Relaxed structures: Pnma Ca2Ge(011) on C2/m SrBi2O4(100)

1 cell of Ca2Ge(011) on 3 of SrBi2O4(100), with [100] along [011]; the film is strained by +3.6% and −2.5% in the plane and −0.4% along its normal. The learned potential PET-MAD placed the film on the substrate, for up to three pairs of terminations. DFT then relaxed up to 6 Å on each side of the interface, with the rest of the substrate held and the rest of the film rigid, and the same atoms of each slab alone.

The interface (24 Bi, 48 Ca, 24 Ge, 48 O and 12 Sr atoms), relaxed in r2SCAN+rVV10:
156
Lattice="4.3374 6.0357 0 -8.6748 6.0357 0 0 0 56" pbc="T T F"
Bi -2.168 3.102 6.728
Bi 2.169 3.102 6.728
Bi -2.168 9.137 6.728
O -4.334 3.734 7.026
O 0.003 3.734 7.026
O -4.334 9.77 7.026
O -6.504 5.21 7.073
O -2.167 5.21 7.073
O 2.171 5.21 7.073
Bi -4.338 5.894 7.154
Bi -0.001 5.894 7.154
Bi -4.338 11.93 7.154
O -2.166 2.382 8.623
O -6.504 8.418 8.623
O -2.166 8.418 8.623
O -4.337 5.843 9.167
O 0.001 5.843 9.167
O -4.337 11.879 9.167
Sr -4.336 3.428 9.787
Sr 0.001 3.428 9.787
Sr -4.336 9.464 9.787
Sr -6.505 6.593 10.309
Sr -2.167 6.593 10.309
Sr 2.17 6.593 10.309
O -2.169 4.189 10.937
O 2.169 4.189 10.937
O -2.169 10.224 10.937
O 0 1.597 11.476
O -4.337 7.633 11.476
O 0 7.633 11.476
Bi -2.169 4.112 12.951
Bi 2.169 4.112 12.951
Bi -2.169 10.148 12.951
O -4.337 4.797 13.098
O 0 4.797 13.098
O -6.506 6.28 13.104
O -2.169 6.28 13.104
O 2.169 6.28 13.104
O -4.337 10.832 13.098
Bi 0 0.891 13.391
Bi -4.337 6.927 13.391
Bi 0 6.927 13.391
Bi -4.337 3.786 16.279
Bi 0 3.786 16.279
Bi -4.337 9.822 16.279
O -2.169 4.433 16.566
O 2.169 4.433 16.566
O -4.337 5.916 16.572
O 0 5.916 16.572
O -2.169 10.468 16.566
O -4.337 11.951 16.572
Bi -6.506 6.6 16.718
Bi -2.169 6.6 16.718
Bi 2.169 6.6 16.718
O -4.337 3.08 18.193
O 0 3.08 18.193
O -4.337 9.115 18.193
O -6.505 6.477 18.717
O -2.167 6.546 18.733
O 2.174 6.627 18.751
Sr -2.129 4.149 19.305
Sr -2.234 10.076 19.304
Sr 2.196 4.149 19.355
Sr 0.133 1.244 19.883
Sr -0.069 7.326 19.922
Sr -4.399 7.22 19.953
O -4.446 4.775 20.368
O 0.112 4.988 20.546
O -4.285 10.942 20.45
O -6.407 8.354 21.009
O -2.313 8.37 21.203
O -2.619 2.651 21.417
O -2.249 5.54 22.017
Bi -3.967 4.23 22.233
O -0.22 0.838 22.404
Bi -4.443 10.667 22.465
Bi -0.243 4.8 22.552
O -4.573 6.596 22.883
Bi -2.541 7.463 23.078
Bi -6.624 7.558 23.059
O 2.116 5.26 23.19
O -0.06 6.911 23.198
Bi 2.243 7.488 23.311
O -7.016 5.375 23.729
Ca -5.035 5.354 24.956
Ca 1.388 4.533 25.215
Ca -0.306 7.525 25.567
Ca -3.794 11.463 25.745
Ge -1.952 4.972 25.854
Ge -6.308 7.956 26.177
Ge 2.175 6.496 27.148
Ca -0.364 2.736 27.214
Ca -3.571 7.224 27.236
Ge -1.916 9.641 27.16
Ca -3.555 3.722 28.342
Ca -5.657 9.908 28.492
Ca -0.401 6.016 28.874
Ca -6.703 6.224 28.902
Ca -2.26 8.899 30.035
Ca 2.866 7.003 30.051
Ge 0.481 3.301 30.176
Ge -3.877 6.316 30.174
Ge 0.29 7.952 31.341
Ge -4.032 10.971 31.343
Ca -2.097 4.253 31.504
Ca -5.622 8.379 31.512
Ca -5.483 5.006 32.59
Ca 1.18 5.211 32.592
Ca -0.026 1.558 33.16
Ca -2.345 7.383 33.163
Ca 0.927 8.345 34.246
Ca -4.219 10.257 34.24
Ge -1.454 4.647 34.409
Ge -5.812 7.663 34.407
Ge 2.707 6.282 35.576
Ge -1.646 9.299 35.574
Ca 1.117 3.69 35.745
Ca -4.032 5.599 35.737
Ca -7.419 6.353 36.823
Ca -0.756 6.558 36.825
Ca -1.962 2.905 37.393
Ca -4.281 8.73 37.395
Ca 2.52 5.568 38.473
Ca -1.008 9.692 38.479
Ge 0.927 2.974 38.64
Ge -3.39 5.994 38.642
Ge 0.771 7.629 39.809
Ge -3.581 10.646 39.807
Ca -0.818 5.037 39.978
Ca -5.968 6.946 39.97
Ca -0.679 1.664 41.056
Ca -2.692 7.904 41.058
Ca 2.458 4.041 41.629
Ca -3.897 4.252 41.626
Ca 0.584 6.915 42.706
Ca -2.944 11.039 42.712
Ge -1.009 4.321 42.873
Ge -5.326 7.341 42.875
Ge 3.158 5.957 44.04
Ge -1.164 8.976 44.042
Ca 0.771 2.257 44.203
Ca -2.754 6.384 44.211
Ca -2.668 3.014 45.342
Ca -4.652 9.311 45.348
Ca -5.835 5.399 45.805
Ca 0.727 5.449 45.796
Ca -0.283 0.558 47.011
Ca -1.501 7.934 47.009
Ge 1.455 2.911 47.115
Ge -3.187 5.545 47.113
Ge 1.315 7.432 48.211
Ge -3.202 10.198 48.219
Ca -1.141 3.786 48.443
Ca -4.844 7.665 48.465
Ca -4.643 3.895 49.197
Ca 2.524 4.829 49.195

The strained slab of Pnma Ca2Ge(011) alone (48 Ca and 24 Ge atoms), relaxed in r2SCAN+rVV10:
72
Lattice="4.3374 6.0357 0 -8.6748 6.0357 0 0 0 38.4" pbc="T T F"
Ca 1.065 4.377 7.143
Ca -4.765 5.339 7.145
Ca -0.228 7.619 7.839
Ca -3.956 11.456 7.858
Ge -1.866 5.044 8.11
Ge -6.374 7.816 8.128
Ge 2.133 6.314 9.179
Ge -1.895 9.723 9.188
Ca -0.442 2.62 9.307
Ca -3.565 7.312 9.308
Ca -3.568 3.805 10.506
Ca -5.781 9.804 10.509
Ca -0.424 5.949 10.962
Ca -6.75 6.207 10.973
Ca 2.819 6.926 12.118
Ca -2.284 8.885 12.111
Ge 0.447 3.272 12.27
Ge -3.912 6.288 12.268
Ge 0.255 7.924 13.435
Ge -4.067 10.943 13.437
Ca -2.132 4.224 13.598
Ca -5.657 8.351 13.606
Ca -5.518 4.978 14.684
Ca 1.145 5.183 14.686
Ca -0.061 1.53 15.254
Ca -2.38 7.355 15.256
Ca 0.893 8.317 16.34
Ca -4.254 10.229 16.334
Ge -1.489 4.619 16.503
Ge -5.847 7.635 16.501
Ge 2.672 6.254 17.67
Ge -1.681 9.271 17.668
Ca 1.083 3.662 17.839
Ca -4.067 5.571 17.831
Ca -7.453 6.325 18.917
Ca -0.791 6.529 18.919
Ca -1.997 2.877 19.487
Ca -4.316 8.702 19.489
Ca 2.485 5.54 20.567
Ca -1.043 9.664 20.573
Ge 0.892 2.946 20.734
Ge -3.425 5.966 20.736
Ge 0.736 7.601 21.903
Ge -3.616 10.618 21.901
Ca -0.853 5.009 22.072
Ca -6.003 6.918 22.064
Ca -0.714 1.636 23.15
Ca -2.726 7.876 23.152
Ca 2.423 4.013 23.722
Ca -3.932 4.224 23.72
Ca 0.55 6.887 24.8
Ca -2.979 11.011 24.806
Ge -1.044 4.293 24.967
Ge -5.361 7.313 24.969
Ge 3.123 5.929 26.134
Ge -1.199 8.948 26.136
Ca 0.736 2.229 26.297
Ca -2.789 6.356 26.305
Ca -2.702 2.986 27.436
Ca -4.687 9.283 27.442
Ca -5.87 5.371 27.899
Ca 0.692 5.421 27.89
Ca -0.318 0.53 29.105
Ca -1.536 7.906 29.103
Ge 1.42 2.883 29.209
Ge -3.222 5.517 29.207
Ge 1.28 7.404 30.304
Ge -3.236 10.17 30.313
Ca -1.176 3.758 30.537
Ca -4.878 7.637 30.559
Ca -4.678 3.867 31.291
Ca 2.489 4.801 31.289
